Relaxed crystal structures

Ca2NiZn2P3 (P63/mmc), relaxed in r2SCAN:
{"group": "P6_3/mmc", "cell": {"a": 3.939, "c": 21.955}, "sites": [["Ca", "4e", 0, 0, 0.157], ["Ni", "2c", "1/3", "2/3", 0.25], ["Zn", "4f", "1/3", "2/3", 0.5411], ["P", "2d", "1/3", "2/3", 0.75], ["P", "4f", "1/3", "2/3", 0.0741]]}

Li3MgNiZn3P4 (P-43m), relaxed in r2SCAN:
{"group": "P-43m", "cell": {"a": 5.683}, "sites": [["Ni", "1a", 0, 0, 0], ["Mg", "1b", 0.5, 0.5, 0.5], ["Zn", "3c", 0, 0.5, 0.5], ["Li", "3d", 0.5, 0, 0], ["P", "4e", 0.2407, 0.2407, 0.2407]]}

Ba2NiZn2P3 (P63/mmc), relaxed in r2SCAN:
{"group": "P6_3/mmc", "cell": {"a": 4.079, "c": 24.489}, "sites": [["Ba", "4e", 0, 0, 0.1531], ["Ni", "2c", "1/3", "2/3", 0.25], ["Zn", "4f", "1/3", "2/3", 0.5377], ["P", "2d", "1/3", "2/3", 0.75], ["P", "4f", "1/3", "2/3", 0.0648]]}

BaFeZnP2 (P4/nmm), relaxed in r2SCAN:
{"group": "P4/nmm", "origin": 2, "cell": {"a": 3.965, "c": 12.882}, "sites": [["Ba", "2c", 0.25, 0.25, 0.2429], ["Fe", "2a", 0.75, 0.25, 0], ["Zn", "2b", 0.75, 0.25, 0.5], ["P", "2c", 0.25, 0.25, 0.907], ["P", "2c", 0.25, 0.25, 0.6125]]}

BaFeZnAs2 (P4/nmm), relaxed in r2SCAN:
{"group": "P4/nmm", "origin": 2, "cell": {"a": 4.085, "c": 13.331}, "sites": [["Ba", "2c", 0.25, 0.25, 0.2445], ["Fe", "2a", 0.75, 0.25, 0], ["Zn", "2b", 0.75, 0.25, 0.5], ["As", "2c", 0.25, 0.25, 0.8986], ["As", "2c", 0.25, 0.25, 0.6147]]}

Ba2Fe2Zn2As3P (P4mm), relaxed in r2SCAN:
{"group": "P4mm", "cell": {"a": 4.056, "c": 13.178}, "sites": [["Fe", "2c", 0.5, 0, 0], ["As", "1b", 0.5, 0.5, 0.1033], ["Ba", "1a", 0, 0, 0.2477], ["As", "1b", 0.5, 0.5, 0.3907], ["Zn", "2c", 0.5, 0, 0.5074], ["As", "1a", 0, 0, 0.6239], ["Ba", "1b", 0.5, 0.5, 0.7662], ["P", "1a", 0, 0, 0.9114]]}

Ba3Fe4Zn2As4P2 (I4/mmm), relaxed in r2SCAN:
{"group": "I4/mmm", "cell": {"a": 4.03, "c": 39.313}, "sites": [["Ba", "2a", 0, 0, 0], ["Ba", "4e", 0, 0, 0.3375], ["Fe", "8g", 0, 0.5, 0.079], ["Zn", "4d", 0, 0.5, 0.25], ["As", "4e", 0, 0, 0.1139], ["As", "4e", 0, 0, 0.2107], ["P", "4e", 0, 0, 0.4513]]}

Y2Co3Zn14 (R-3m), relaxed in r2SCAN:
{"group": "R-3m", "cell": {"a": 8.719, "c": 12.863}, "sites": [["Y", "6c", 0, 0, 0.3332], ["Co", "9d", 0.5, 0, 0.5], ["Zn", "6c", 0, 0, 0.1031], ["Zn", "18f", 0.2921, 0, 0], ["Zn", "18h", 0.5017, 0.4983, 0.1515]]}

Ba3Fe4Zn2As4P2 (I4mm), relaxed in r2SCAN:
{"group": "I4mm", "cell": {"a": 4.029, "c": 39.28}, "sites": [["Ba", "2a", 0, 0, 0], ["Ba", "2a", 0, 0, 0.3252], ["Ba", "2a", 0, 0, 0.6569], ["Fe", "4b", 0, 0.5, 0.0784], ["Fe", "4b", 0, 0.5, 0.2411], ["Zn", "4b", 0, 0.5, 0.4127], ["As", "2a", 0, 0, 0.2058], ["As", "2a", 0, 0, 0.452], ["As", "2a", 0, 0, 0.7762], ["As", "2a", 0, 0, 0.8733], ["P", "2a", 0, 0, 0.1084], ["P", "2a", 0, 0, 0.5486]]}

Ba3Fe4Zn2As4P2 (I-4m2), relaxed in r2SCAN:
{"group": "I-4m2", "cell": {"a": 4.033, "c": 39.218}, "sites": [["Ba", "2a", 0, 0, 0], ["Ba", "4e", 0, 0, 0.3276], ["Fe", "2c", 0, 0.5, 0.25], ["Fe", "2d", 0, 0.5, 0.75], ["Fe", "4f", 0, 0.5, 0.0859], ["Zn", "4f", 0, 0.5, 0.9141], ["As", "4e", 0, 0, 0.1232], ["As", "4e", 0, 0, 0.4516], ["P", "4e", 0, 0, 0.2201]]}
